Relaxed structures from a DFT study of interstitial H in amorphous In-Ga-Zn oxide (In:Ga:Zn = 2:1:1)

They can include metastable forms and reference structures, such as a clean host or a free molecule. Learned potentials proposed many of the starting structures, and made any amorphous part.

A periodic cell (Ga18HIn36O99Zn18, charge +1), relaxed in r2SCAN:
172
Lattice="12.999 0 0 0 12.999 0 0 0 12.999" pbc="T T T"
O 7.571 7.266 0.036
In 7.475 9.322 0.028
Zn 0.848 1.116 0.11
O 5.529 9.981 0.057
In 6.6 0.431 0.182
In 10.204 4.627 0.293
O 9.565 9.452 0.315
O 7.873 11.724 0.381
O 0.719 10.296 0.505
In 3.449 2.561 0.576
In 0.544 4.715 0.775
O 10.796 12.231 0.813
In 10.559 1.277 0.915
In 6.485 3.693 0.88
O 8.29 4.876 0.907
In 2.402 11.739 0.937
O 4.499 4.354 1.08
In 0.122 8.202 1.114
O 5.353 1.685 1.257
O 11.759 3.358 1.407
O 12.378 6.268 1.56
O 8.475 0.97 1.698
Ga 7.972 6.584 1.692
Zn 3.84 8.034 1.748
O 0.716 12.871 1.683
Zn 5.512 10.741 1.816
In 12.288 11.235 1.855
O 1.967 7.776 2.009
Ga 8.376 12.103 2.151
O 9.707 6.857 2.263
O 3.908 11.931 2.347
O 7.586 8.87 2.355
In 9.738 9.024 2.358
O 11.84 9.232 2.38
O 2.898 1.987 2.681
O 1.648 4.808 2.708
O 6.64 11.963 2.799
Zn 4.633 0.848 2.869
O 7.078 3.673 2.932
O 11.053 1.255 2.981
O 6.6 6.481 2.956
O 4.814 9.183 2.972
O 9.623 11.161 3.102
Ga 11.854 2.898 3.207
Zn 1.372 0.734 3.265
In 11.344 6.244 3.389
Ga 1.754 6.573 3.387
In 7.976 1.943 3.502
Ga 6.337 8.286 3.629
Ga 2.141 3.365 3.709
Zn 3.641 10.788 3.888
O 0.484 2.401 4.037
O 12.519 11.359 4.019
O 11.159 4.309 4.073
Ga 6.954 5.058 4.121
O 0.155 6.863 4.24
O 5.959 1.281 4.267
O 3.228 6.819 4.436
In 10.783 12.719 4.38
O 9.944 8.734 4.515
O 8.614 0.185 4.584
O 2.204 12.684 4.599
O 2.476 9.697 4.882
Zn 11.603 9.731 4.863
Zn 8.982 10.409 4.946
In 6.622 12.311 4.938
O 9.066 2.808 5.087
O 7.153 10.267 5.236
O 2.918 3.64 5.318
O 5.644 4.567 5.323
O 8.265 5.756 5.27
Zn 3.861 5.33 5.447
O 5.933 7.859 5.415
O 4.612 11.801 5.399
In 1.094 11.106 5.509
Zn 5.487 2.649 5.59
O 10.951 6.406 5.798
Zn 9.279 7.444 5.8
In 10.111 4.415 5.939
In 3.678 8.288 5.937
O 10.441 11.216 5.887
O 11.699 0.6 6.046
Zn 12.998 2.01 5.986
Ga 12.692 7.062 6.012
Ga 3.18 0.137 6.114
H 4.683 11.084 6.088
O 12.714 8.885 6.196
In 8.597 1.334 6.43
Zn 6.801 6.417 6.535
O 4.3 1.465 6.75
Ga 6.689 9.374 6.787
O 1.569 1.275 6.876
O 7.148 12.769 6.985
O 6.915 2.417 7.053
Zn 2.729 2.794 7.089
O 11.935 3.354 7.051
O 0.738 6.122 7.15
O 4.879 9.674 7.068
O 3.831 6.411 7.168
O 8.017 8.048 7.243
O 2.615 11.765 7.207
O 0.024 11.405 7.309
Ga 11.288 12.174 7.322
O 9.088 4.265 7.754
O 2.377 8.816 7.816
Zn 0.523 9.516 7.84
O 9.83 0.538 7.862
O 6.426 5.401 8.079
Zn 11.264 1.939 8.248
Ga 7.294 3.791 8.208
In 5.755 0.922 8.308
In 12.927 4.713 8.447
O 2.596 4.063 8.516
In 2.253 6.854 8.519
O 7.275 10.295 8.462
In 8.503 12.032 8.549
In 1.263 12.883 8.519
In 4.53 4.861 8.609
In 3.591 10.431 8.6
O 10.363 10.997 8.627
O 12.225 0.318 9.044
O 5.422 2.955 9.114
O 11.154 5.523 9.206
O 4.761 12.166 9.188
In 8.342 8.701 9.369
Ga 9.652 4.469 9.548
O 12.934 9.213 9.598
O 7.343 0.335 9.744
O 2.478 1.071 9.81
O 10.448 2.739 9.841
O 0.305 3.205 9.838
Ga 11.275 9.897 9.771
O 0.826 6.233 9.885
O 1.975 11.348 9.885
O 7.938 3.609 9.962
O 3.94 6.273 10.084
Zn 5.289 7.602 10.062
O 10.253 8.408 10.108
O 7.129 7.305 10.27
O 4.846 9.492 10.283
In 2.269 3.026 10.402
In 6.256 11.243 10.454
Ga 11.593 12.877 10.714
In 8.675 1.794 10.835
In 11.392 6.741 10.856
Zn 5.903 3.238 10.956
O 8.024 10.224 11.045
In 3.447 12.657 10.999
O 9.77 12.966 11.031
O 9.413 5.586 11.248
O 2.391 8.494 11.185
O 11.751 11.065 11.203
In 11.925 2.988 11.34
In 0.979 10.065 11.3
Ga 1.402 6.982 11.458
O 3.908 3.406 11.572
Ga 7.641 6.098 11.605
O 5.383 12.572 11.794
O 6.194 4.986 11.906
O 12.28 1.023 12.014
O 12.799 7.832 12.043
Ga 4.038 9.22 12.032
O 11.939 4.942 12.135
O 7.074 2.243 12.231
O 3.045 10.812 12.228
In 9.692 11.228 12.272
In 4.12 5.549 12.368
O 9.988 2.645 12.469
O 2.005 5.723 12.598
O 2.725 0.565 12.831
O 1.372 2.97 12.918
O 4.339 7.586 12.955

A periodic cell (Ga18HIn36O99Zn18, charge +1), relaxed in HSE06:
172
Lattice="12.999 0 0 0 12.999 0 0 0 12.999" pbc="T T T"
O 7.607 7.268 0.042
In 7.471 9.318 0.031
In 6.576 0.443 0.148
Zn 0.842 1.102 0.124
O 1.359 2.955 0.091
O 5.535 9.967 0.066
In 10.177 4.532 0.261
O 9.526 9.501 0.339
O 7.868 11.79 0.388
O 0.725 10.298 0.471
In 3.432 2.562 0.576
In 0.539 4.73 0.779
O 10.835 12.26 0.797
In 6.479 3.693 0.885
O 8.301 4.864 0.91
In 2.41 11.741 0.916
In 10.529 1.28 0.973
O 4.502 4.344 1.051
In 0.114 8.202 1.079
O 5.346 1.682 1.235
O 11.681 3.345 1.432
O 12.388 6.271 1.555
O 8.485 0.993 1.747
Ga 8.004 6.57 1.688
Zn 3.812 8.019 1.73
O 0.738 12.84 1.695
Zn 5.512 10.726 1.831
In 12.296 11.231 1.844
O 1.939 7.783 2.007
Ga 8.344 12.129 2.169
O 9.699 6.891 2.318
O 11.818 9.246 2.284
O 3.893 11.915 2.338
O 7.578 8.899 2.369
In 9.732 9.047 2.372
O 2.916 1.991 2.692
O 1.636 4.83 2.72
O 6.622 11.969 2.821
Zn 4.647 0.844 2.855
O 7.087 3.675 2.926
O 6.618 6.475 2.935
O 11.074 1.24 3.014
O 4.798 9.163 2.957
O 9.611 11.19 3.095
Ga 11.847 2.894 3.223
Zn 1.396 0.742 3.259
In 11.348 6.219 3.361
Ga 1.724 6.592 3.394
In 7.971 1.954 3.529
Ga 6.323 8.267 3.602
Ga 2.136 3.374 3.689
Zn 3.646 10.782 3.889
O 0.487 2.409 4.03
O 12.5 11.328 4.025
O 11.166 4.311 4.089
Ga 6.952 5.061 4.113
O 0.12 6.87 4.238
O 5.969 1.288 4.266
In 10.786 12.713 4.396
O 3.191 6.841 4.45
O 9.937 8.768 4.527
O 8.61 0.193 4.603
O 2.2 12.689 4.612
O 2.479 9.711 4.905
Zn 8.969 10.439 4.922
Zn 11.57 9.755 4.978
In 6.616 12.331 4.957
O 9.066 2.809 5.102
O 2.924 3.651 5.287
O 5.64 4.569 5.3
O 8.255 5.758 5.266
O 7.156 10.315 5.279
Zn 3.861 5.343 5.422
O 5.931 7.873 5.389
O 4.612 11.8 5.4
In 1.093 11.118 5.49
Zn 5.496 2.652 5.594
O 10.93 6.395 5.818
Zn 9.274 7.45 5.786
In 10.102 4.421 5.938
In 3.687 8.299 5.935
O 10.426 11.236 5.908
Zn 0.003 2.009 5.988
Ga 12.667 7.04 6.014
Ga 3.182 0.129 6.124
O 11.706 0.595 6.052
H 4.684 11.086 6.083
O 12.693 8.849 6.242
In 8.592 1.334 6.435
Zn 6.804 6.439 6.528
O 4.314 1.45 6.745
Ga 6.696 9.396 6.798
O 1.576 1.271 6.881
Zn 2.746 2.789 7.032
O 7.148 12.786 6.998
O 6.922 2.422 7.06
O 11.945 3.356 7.068
O 0.727 6.091 7.132
O 4.885 9.666 7.074
O 3.856 6.417 7.155
O 8.002 8.063 7.248
O 2.62 11.763 7.214
O 0.034 11.393 7.285
Ga 11.302 12.181 7.336
O 9.107 4.262 7.758
O 2.395 8.805 7.827
O 9.824 0.547 7.857
Zn 0.54 9.509 7.851
O 6.447 5.391 8.063
Zn 11.261 1.931 8.241
Ga 7.316 3.789 8.207
In 5.765 0.924 8.313
O 2.663 4.054 8.463
In 12.907 4.728 8.461
In 2.264 6.828 8.462
O 7.291 10.307 8.478
In 8.511 12.043 8.549
In 1.268 12.868 8.509
In 4.565 4.873 8.601
In 3.599 10.433 8.592
O 10.365 11.008 8.635
O 12.229 0.292 9.023
O 5.428 2.954 9.123
O 11.157 5.526 9.249
O 4.774 12.16 9.181
In 8.333 8.711 9.379
Ga 9.665 4.451 9.548
O 12.934 9.256 9.615
O 7.353 0.338 9.74
O 2.491 1.046 9.788
O 10.475 2.739 9.849
O 0.882 6.224 9.839
Ga 11.264 9.901 9.787
O 0.359 3.249 9.855
O 1.99 11.348 9.88
O 7.961 3.585 9.953
O 3.964 6.257 10.075
Zn 5.288 7.608 10.067
O 10.239 8.409 10.102
In 2.337 3.01 10.291
O 7.132 7.312 10.275
O 4.837 9.491 10.284
In 6.254 11.237 10.444
Ga 11.592 12.864 10.703
In 8.685 1.78 10.832
In 11.315 6.728 10.906
Zn 5.905 3.242 10.963
In 3.45 12.65 10.992
O 9.772 12.962 11.017
O 8.003 10.228 11.063
O 2.368 8.495 11.233
O 11.718 11.064 11.214
In 11.961 2.964 11.323
O 9.397 5.572 11.255
In 0.998 10.079 11.291
Ga 1.384 6.968 11.426
O 3.876 3.4 11.567
Ga 7.63 6.106 11.611
O 5.382 12.567 11.77
O 12.345 1.017 11.942
O 6.192 4.989 11.91
O 12.765 7.765 12.03
Ga 4.037 9.219 12.032
O 11.914 4.892 12.148
O 7.084 2.248 12.234
O 3.061 10.818 12.222
In 9.68 11.261 12.294
In 4.101 5.54 12.354
O 10 2.575 12.457
O 1.991 5.718 12.578
O 2.722 0.561 12.813
O 4.338 7.575 12.94

A periodic cell (Ga18HIn36O99Zn18, charge -1), relaxed in r2SCAN:
172
Lattice="12.999 0 0 0 12.999 0 0 0 12.999" pbc="T T T"
Zn 0.772 1.163 0.135
O 7.197 7.203 0.224
O 9.363 9.454 0.173
In 6.546 0.528 0.292
O 7.859 11.882 0.286
O 0.764 10.372 0.405
In 10.058 4.715 0.465
O 7.957 4.889 0.581
In 3.388 2.578 0.669
O 10.819 12.349 0.699
In 0.513 4.767 0.8
In 2.395 11.746 0.869
In 10.527 1.366 1.009
In 0.228 8.274 1.016
O 4.525 4.381 1.061
In 6.429 3.591 1.156
O 5.282 1.657 1.499
O 11.656 3.397 1.501
O 12.537 6.4 1.617
Zn 5.598 10.659 1.578
O 8.44 1.009 1.75
O 0.678 12.898 1.683
Ga 7.878 6.596 1.786
Zn 3.848 8.071 1.767
In 12.264 11.297 1.764
O 9.734 6.374 1.863
O 11.749 9.309 1.973
O 1.985 7.922 2.083
Ga 8.359 12.126 2.092
O 3.957 11.716 2.16
In 9.714 9.139 2.269
O 2.697 2.121 2.637
O 7.802 8.479 2.573
O 1.653 4.888 2.686
O 6.634 11.905 2.734
O 4.998 9.168 2.882
O 9.698 11.199 2.897
Zn 4.998 0.432 3.041
O 7.458 3.741 3.005
O 6.504 6.353 3.046
O 10.853 1.335 3.113
Zn 1.328 0.837 3.232
Ga 11.706 2.988 3.316
In 11.327 6.377 3.309
Ga 1.722 6.634 3.39
In 8.227 1.929 3.635
Ga 2.018 3.444 3.739
Ga 6.383 8.191 3.716
Zn 3.825 10.674 3.83
O 12.48 11.235 3.946
O 0.345 2.494 4.082
O 11.018 4.463 4.103
O 10.414 8.202 4.103
Ga 7.014 5.028 4.241
O 6.286 1.323 4.344
O 0.147 6.806 4.3
O 3.227 6.858 4.417
In 10.713 12.539 4.365
O 8.675 0.077 4.696
O 2.042 12.866 4.663
Zn 11.59 9.616 4.831
O 2.489 9.766 4.8
O 4.667 12.207 4.758
In 6.749 12.145 5.037
O 9.172 2.754 5.302
O 2.828 3.725 5.322
O 5.645 4.506 5.341
O 7.305 10.118 5.288
Zn 3.866 5.347 5.445
O 8.225 5.855 5.413
In 1.1 11.176 5.427
O 5.882 7.851 5.458
Zn 5.587 2.588 5.632
Zn 9.466 7.378 5.63
Ga 3.433 0.041 5.894
In 3.586 8.323 5.943
O 10.534 11.02 5.901
O 11.652 0.479 5.984
Zn 12.852 1.988 5.991
In 10.155 4.409 6.102
Ga 12.709 7.011 6.071
O 11.005 6.328 6.181
O 12.726 8.844 6.193
Zn 8.992 10.074 6.313
In 8.559 1.23 6.539
O 4.282 1.477 6.713
Zn 6.677 6.412 6.66
H 9.158 8.43 6.816
Ga 6.451 9.336 6.782
O 4.737 9.86 6.908
O 1.351 1.488 7.016
Zn 2.701 2.795 7.048
O 11.845 3.349 7.134
O 3.873 6.423 7.131
O 2.711 11.891 7.127
O 7.085 12.738 7.093
O 6.936 2.395 7.164
O 0.811 6.088 7.174
O 0.094 11.417 7.265
Ga 11.331 12.154 7.339
O 2.373 8.843 7.795
Zn 0.523 9.537 7.803
O 9.849 0.488 7.933
O 9.033 4.351 7.875
O 6.742 7.944 8.027
O 7.853 10.286 7.972
O 6.38 5.305 8.169
Ga 7.287 3.746 8.336
In 5.725 0.918 8.361
Zn 11.257 1.937 8.369
In 1.3 12.962 8.415
O 2.6 4.044 8.546
In 12.911 4.745 8.479
In 2.324 6.874 8.521
In 3.603 10.514 8.533
O 10.455 11.012 8.641
In 4.504 4.82 8.728
In 8.571 12.073 8.921
O 12.246 0.303 9.037
O 5.379 2.887 9.213
In 8.309 8.716 9.287
O 4.773 12.191 9.292
O 11.161 5.504 9.356
Ga 9.615 4.495 9.647
Zn 5.531 7.614 9.629
O 12.946 9.23 9.574
O 2.45 1.126 9.791
Ga 11.29 9.888 9.794
O 1.963 11.407 9.801
O 7.287 0.429 9.88
O 10.404 2.749 9.93
O 0.229 3.242 9.892
O 0.909 6.173 9.866
O 3.985 6.453 9.977
O 7.919 3.621 10.086
O 10.197 8.447 10.13
O 4.862 9.514 10.152
In 2.193 3.053 10.427
O 7.223 7.648 10.721
O 8.026 10.494 10.735
Ga 11.609 12.897 10.709
In 6.079 11.337 10.784
O 9.753 12.963 10.914
In 8.628 1.842 10.962
In 11.244 6.756 10.986
In 3.357 12.735 10.987
Zn 5.788 3.213 11.068
O 2.34 8.508 11.119
In 1.003 10.129 11.218
O 11.739 11.079 11.222
O 9.334 5.66 11.312
In 11.868 3.081 11.427
Ga 1.358 6.99 11.412
O 5.963 5.131 11.489
O 3.799 3.407 11.655
Ga 7.534 5.983 11.837
Ga 4.015 9.174 11.845
O 5.231 12.805 11.928
O 12.243 1.082 11.984
O 12.764 7.842 11.993
O 3.105 10.826 12.13
O 11.834 5.002 12.274
In 9.648 11.302 12.265
O 6.982 2.326 12.362
In 4.114 5.63 12.352
In 7.47 9.031 12.43
O 9.918 2.702 12.556
O 2.001 5.811 12.629
O 5.692 10.058 12.72
O 2.629 0.604 12.831
O 1.26 3.023 12.913
O 4.273 7.689 12.956

A periodic cell (Ga18HIn36O99Zn18, charge -1), relaxed in HSE06:
172
Lattice="12.999 0 0 0 12.999 0 0 0 12.999" pbc="T T T"
Zn 0.772 1.154 0.14
O 1.269 3.013 0.086
In 6.521 0.542 0.246
O 7.282 7.213 0.221
O 9.322 9.521 0.211
O 7.872 11.964 0.294
O 0.768 10.376 0.381
In 10.037 4.658 0.475
O 7.941 4.868 0.561
In 3.367 2.585 0.677
O 10.853 12.391 0.703
In 0.518 4.792 0.801
In 2.402 11.747 0.846
O 4.53 4.361 1.034
In 0.203 8.285 1.003
In 10.495 1.382 1.061
In 6.425 3.579 1.157
O 5.285 1.649 1.474
O 11.577 3.37 1.525
O 12.542 6.408 1.624
Zn 5.588 10.658 1.576
O 0.715 12.876 1.692
O 8.448 1.05 1.801
Ga 7.905 6.581 1.792
Zn 3.821 8.052 1.755
In 12.28 11.315 1.758
O 9.736 6.269 1.887
O 11.722 9.346 1.909
O 1.955 7.927 2.072
O 3.94 11.697 2.149
Ga 8.335 12.176 2.109
In 9.703 9.2 2.296
O 7.847 8.421 2.628
O 2.742 2.12 2.666
O 1.649 4.903 2.692
O 6.621 11.911 2.734
O 4.999 9.147 2.855
O 9.676 11.239 2.896
Zn 5.011 0.428 3.027
O 7.439 3.735 3.002
O 6.486 6.333 3.008
O 10.894 1.306 3.143
Zn 1.363 0.842 3.233
Ga 11.707 2.973 3.333
In 11.325 6.355 3.302
Ga 1.698 6.647 3.39
In 8.201 1.945 3.672
Ga 2.021 3.45 3.725
Ga 6.362 8.149 3.685
Zn 3.831 10.663 3.822
O 12.473 11.225 3.943
O 0.358 2.495 4.077
O 11.052 4.453 4.132
O 10.439 8.2 4.075
Ga 6.991 5.029 4.226
O 6.276 1.322 4.347
O 0.128 6.803 4.304
O 3.206 6.886 4.41
In 10.709 12.54 4.382
O 8.669 0.087 4.71
O 2.041 12.881 4.693
O 2.49 9.787 4.819
O 4.671 12.195 4.753
Zn 11.597 9.607 4.86
In 6.743 12.163 5.048
O 9.171 2.749 5.322
O 2.822 3.74 5.306
O 5.629 4.502 5.318
O 7.306 10.161 5.321
Zn 3.858 5.362 5.421
O 8.199 5.864 5.384
O 5.887 7.868 5.438
In 1.095 11.194 5.412
Zn 5.581 2.588 5.64
Zn 9.463 7.369 5.589
Ga 3.455 0.018 5.898
In 3.575 8.33 5.946
O 10.54 11.021 5.906
O 11.658 0.468 5.995
Zn 12.857 1.982 5.991
In 10.174 4.393 6.11
Ga 12.688 6.987 6.075
O 10.982 6.318 6.185
O 12.706 8.811 6.223
Zn 8.988 10.1 6.342
In 8.547 1.222 6.551
Zn 6.695 6.432 6.649
O 4.286 1.463 6.712
H 9.123 8.433 6.783
Ga 6.452 9.339 6.771
O 4.734 9.831 6.926
Zn 2.705 2.783 7.003
O 1.329 1.509 7.06
O 3.869 6.436 7.105
O 2.723 11.895 7.14
O 7.066 12.755 7.089
O 6.94 2.402 7.168
O 11.846 3.347 7.153
O 0.79 6.062 7.173
O 0.11 11.406 7.248
Ga 11.344 12.144 7.345
O 2.373 8.835 7.804
Zn 0.521 9.525 7.812
O 9.841 0.48 7.927
O 9.045 4.367 7.873
O 6.764 7.958 8.018
O 7.866 10.304 8.004
O 6.385 5.301 8.14
Ga 7.306 3.757 8.322
In 5.737 0.922 8.369
Zn 11.246 1.916 8.361
In 1.304 12.952 8.407
O 2.644 4.043 8.502
In 12.897 4.75 8.499
In 2.328 6.854 8.485
In 3.603 10.515 8.528
In 4.524 4.831 8.71
O 10.468 11.018 8.655
In 8.587 12.08 8.949
O 12.249 0.283 9.027
O 5.365 2.888 9.211
In 8.31 8.73 9.293
O 4.79 12.179 9.287
O 11.167 5.508 9.383
Ga 9.62 4.495 9.644
Zn 5.538 7.62 9.619
O 12.946 9.271 9.598
O 2.463 1.101 9.776
O 0.932 6.189 9.836
Ga 11.281 9.893 9.824
O 1.977 11.407 9.803
O 7.313 0.461 9.857
O 10.418 2.757 9.926
O 0.275 3.297 9.941
O 3.989 6.455 9.937
O 7.929 3.616 10.068
O 10.19 8.448 10.136
O 4.845 9.505 10.157
In 2.253 3.037 10.332
O 7.226 7.662 10.718
O 8.011 10.509 10.75
Ga 11.61 12.893 10.704
In 6.056 11.295 10.776
O 9.756 12.971 10.914
In 8.632 1.848 10.953
In 11.205 6.743 11.014
In 3.364 12.728 10.979
Zn 5.783 3.232 11.06
O 2.321 8.508 11.17
In 1.026 10.14 11.215
O 11.707 11.087 11.242
O 9.322 5.653 11.299
In 11.87 3.068 11.421
Ga 1.343 6.981 11.396
O 5.952 5.152 11.479
O 3.768 3.41 11.646
Ga 7.532 5.978 11.843
Ga 4.011 9.158 11.849
O 12.299 1.087 11.927
O 5.237 12.783 11.896
O 12.739 7.788 11.999
O 3.124 10.823 12.127
O 6.979 2.332 12.348
O 11.81 4.964 12.297
In 4.102 5.614 12.347
In 9.65 11.347 12.299
In 7.482 9.033 12.414
O 9.919 2.661 12.547
O 1.996 5.804 12.608
O 5.71 10.046 12.72
O 2.633 0.597 12.813
O 4.284 7.67 12.95

A periodic cell (Ga18In36O99Zn18), relaxed in r2SCAN:
171
Lattice="12.999 0 0 0 12.999 0 0 0 12.999" pbc="T T T"
O 1.326 2.992 0.029
Zn 0.78 1.139 0.082
O 9.367 9.471 0.121
O 7.256 7.216 0.18
O 7.908 11.917 0.249
In 6.533 0.508 0.341
In 10.07 4.699 0.424
O 0.777 10.361 0.381
O 7.974 4.893 0.541
In 3.406 2.588 0.643
O 10.854 12.365 0.677
In 0.546 4.762 0.765
In 2.398 11.744 0.826
In 10.54 1.378 1.001
O 4.532 4.396 1.034
In 0.262 8.28 0.969
In 6.441 3.601 1.104
O 5.281 1.711 1.464
O 11.636 3.422 1.497
O 12.588 6.397 1.563
Zn 5.581 10.711 1.551
O 0.68 12.889 1.637
Zn 3.847 8.095 1.73
In 12.272 11.278 1.744
O 8.477 1.026 1.754
Ga 7.889 6.583 1.751
O 9.752 6.344 1.852
O 11.752 9.278 1.928
O 1.996 7.888 2.055
O 3.951 11.773 2.112
Ga 8.394 12.134 2.075
In 9.717 9.162 2.213
O 7.854 8.422 2.592
O 2.865 2.019 2.733
O 1.682 4.849 2.678
O 6.667 11.914 2.673
O 4.997 9.203 2.824
O 9.737 11.203 2.877
O 7.46 3.766 2.967
O 6.457 6.359 2.965
Zn 4.655 0.757 3.093
O 10.92 1.341 3.094
Zn 1.291 0.823 3.186
In 11.379 6.367 3.217
Ga 11.736 3.007 3.306
Ga 1.725 6.611 3.372
In 8.224 1.958 3.618
Ga 6.35 8.199 3.639
Ga 2.078 3.411 3.729
Zn 3.771 10.805 3.794
O 12.468 11.213 3.918
O 0.393 2.487 4.029
O 11.089 4.489 4.129
O 10.407 8.232 4.083
Ga 6.926 5.038 4.173
O 6.259 1.406 4.284
O 0.134 6.798 4.277
In 10.769 12.589 4.335
O 3.21 6.855 4.417
O 1.945 12.817 4.611
O 8.674 0.051 4.657
O 2.522 9.767 4.739
O 4.524 12.406 4.69
Zn 11.563 9.632 4.839
In 6.596 12.271 4.887
Zn 9.418 7.143 5.243
O 7.206 10.201 5.178
O 9.23 2.732 5.278
O 2.827 3.714 5.333
O 5.614 4.532 5.333
O 8.107 5.849 5.392
O 5.887 7.881 5.397
In 1.091 11.107 5.401
Zn 3.817 5.352 5.459
Zn 5.582 2.615 5.642
Ga 3.25 0.166 5.913
In 3.614 8.351 5.895
O 10.566 11.058 5.883
O 11.701 0.501 5.981
Zn 12.963 1.953 5.96
Ga 12.668 7.016 6.048
Zn 8.804 10.665 6.045
In 10.245 4.361 6.119
O 10.922 6.388 6.215
O 12.738 8.851 6.159
In 8.557 1.2 6.498
Zn 6.522 6.39 6.625
O 4.302 1.503 6.715
Ga 6.487 9.342 6.713
O 1.54 1.378 6.866
O 4.777 9.863 6.888
O 7.079 12.693 6.989
O 6.956 2.377 7.135
Zn 2.76 2.821 7.084
O 11.947 3.321 7.104
O 0.803 6.098 7.127
O 3.944 6.444 7.115
O 2.717 11.86 7.09
O 0.109 11.396 7.243
Ga 11.373 12.171 7.339
O 2.396 8.844 7.748
O 9.069 4.308 7.841
Zn 0.542 9.516 7.785
O 8.019 10.218 7.801
O 9.855 0.463 7.888
O 6.798 7.947 7.958
O 6.409 5.292 8.165
In 5.743 0.888 8.31
Zn 11.246 1.927 8.306
Ga 7.313 3.728 8.307
In 1.324 12.927 8.387
O 2.623 4.08 8.536
In 12.965 4.75 8.472
In 2.36 6.871 8.466
In 3.63 10.514 8.499
O 10.52 11.033 8.651
In 4.552 4.811 8.793
In 8.63 12.027 8.925
O 12.277 0.317 8.979
O 5.402 2.862 9.198
In 8.34 8.712 9.242
O 11.191 5.467 9.333
O 4.783 12.195 9.267
Ga 9.63 4.475 9.62
Zn 5.554 7.644 9.58
O 12.978 9.214 9.556
O 2.466 1.125 9.734
O 7.311 0.389 9.816
O 0.942 6.191 9.815
Ga 11.326 9.874 9.783
O 1.986 11.405 9.778
O 10.411 2.719 9.878
O 0.271 3.247 9.889
O 4.011 6.479 9.957
O 7.939 3.599 10.058
O 10.225 8.432 10.085
O 4.889 9.521 10.116
In 2.231 3.043 10.399
O 8.036 10.499 10.632
O 7.242 7.652 10.675
Ga 11.643 12.889 10.656
In 6.098 11.374 10.764
In 8.63 1.812 10.938
O 9.784 12.952 10.866
In 11.268 6.739 10.95
In 3.378 12.745 10.956
Zn 5.816 3.178 11.057
O 2.363 8.511 11.104
In 1.032 10.131 11.192
O 11.781 11.081 11.202
O 9.354 5.648 11.271
In 11.854 3.071 11.369
Ga 1.384 6.989 11.371
O 5.985 5.116 11.459
O 3.822 3.412 11.621
Ga 7.553 5.986 11.792
Ga 4.042 9.182 11.809
O 12.28 1.086 11.916
O 5.253 12.846 11.902
O 12.782 7.823 11.957
O 3.127 10.831 12.095
O 11.858 4.978 12.244
In 9.688 11.323 12.245
O 7.006 2.288 12.348
In 4.141 5.646 12.329
In 7.476 9.044 12.373
O 9.939 2.686 12.517
O 2.022 5.791 12.573
O 5.719 10.092 12.681
O 2.643 0.609 12.792
O 4.31 7.704 12.926
